Relaxed structures: CdAlSiN3

In CdAlSiN3, a fraction x of the Si atoms was replaced by Ge. Every composition used one cell of 12 atoms with 2 of these sites, and the atoms and the lattice relaxed.

Cd2Al2SiGeN6 (P1), relaxed in PBEsol:
12
Lattice="2.8112 0.0035 4.8596 0.0058 5.1385 0.0004 -5.6287 -0.0064 -0.0075" pbc="T T T"
Cd -5.122 2.459 0.819
N -2.973 3.119 0.786
Al -3.251 4.985 0.811
N 0.575 0.231 1.163
N -2.108 0.556 2.181
Ge -2.302 2.438 2.365
Si -0.483 5.015 2.484
N -0.63 3.245 2.659
N -3.406 2.793 3.778
N 0.1 0.546 3.992
Al 0.423 2.413 4.01
Cd 2.308 5.045 4.067

Cd2Al2SiGeN6 (P1), relaxed in r2SCAN:
12
Lattice="2.8159 0.0033 4.8696 0.0047 5.1275 0.0008 -5.6388 -0.0051 -0.0071" pbc="T T T"
Cd -5.135 2.465 0.82
N -2.963 3.116 0.786
Al -3.253 4.975 0.814
N 0.588 0.216 1.186
N -2.098 0.559 2.17
Ge -2.306 2.433 2.364
Si -0.485 5.004 2.495
N -0.644 3.241 2.679
N -3.424 2.77 3.768
N 0.082 0.548 4.002
Al 0.416 2.408 4.019
Cd 2.313 5.044 4.077

CdAlGeN3 (P21), relaxed in PBEsol:
{"group": "P2_1", "cell": {"a": 5.662, "b": 5.209, "c": 5.675, "beta": 119.85}, "sites": [["Al", "2a", 0.338, 0.9695, 0.5071], ["Cd", "2a", 0.0087, 0.4798, 0.1733], ["Ge", "2a", 0.3421, 0.4751, 0.8305], ["N", "2a", 0.0046, 0.5496, 0.783], ["N", "2a", 0.3847, 0.1133, 0.8375], ["N", "2a", 0.3904, 0.6103, 0.5548]]}

CdAlGeN3 (P21), relaxed in r2SCAN:
{"group": "P2_1", "cell": {"a": 5.674, "b": 5.199, "c": 5.686, "beta": 119.86}, "sites": [["Al", "2a", 0.3391, 0.9696, 0.5082], ["Cd", "2a", 0.0084, 0.4816, 0.1728], ["Ge", "2a", 0.3426, 0.4751, 0.83], ["N", "2a", 0.0045, 0.5464, 0.779], ["N", "2a", 0.3885, 0.1139, 0.8382], ["N", "2a", 0.3934, 0.611, 0.5574]]}
